Relaxed crystal structures

Mn2Ga3 (Cmmm), relaxed in r2SCAN:
{"group": "Cmmm", "cell": {"a": 2.761, "b": 18.897, "c": 2.82}, "sites": [["Mn", "4j", 0, 0.4056, 0.5], ["Ga", "2a", 0, 0, 0], ["Ga", "4i", 0, 0.1892, 0]]}

YFeSi2 (P21/m), relaxed in r2SCAN:
{"group": "P2_1/m", "cell": {"a": 4.259, "b": 3.958, "c": 7.946, "beta": 103.48}, "sites": [["Y", "2e", 0.1058, 0.25, 0.2076], ["Fe", "2e", 0.3848, 0.25, 0.6109], ["Si", "2e", 0.4558, 0.25, 0.9024], ["Si", "2e", 0.8274, 0.25, 0.505]]}

Mn2Ga3 (P4/mmm), relaxed in r2SCAN:
{"group": "P4/mmm", "cell": {"a": 2.807, "c": 9.587}, "sites": [["Mn", "2h", 0.5, 0.5, 0.1841], ["Ga", "1a", 0, 0, 0], ["Ga", "2g", 0, 0, 0.3698]]}
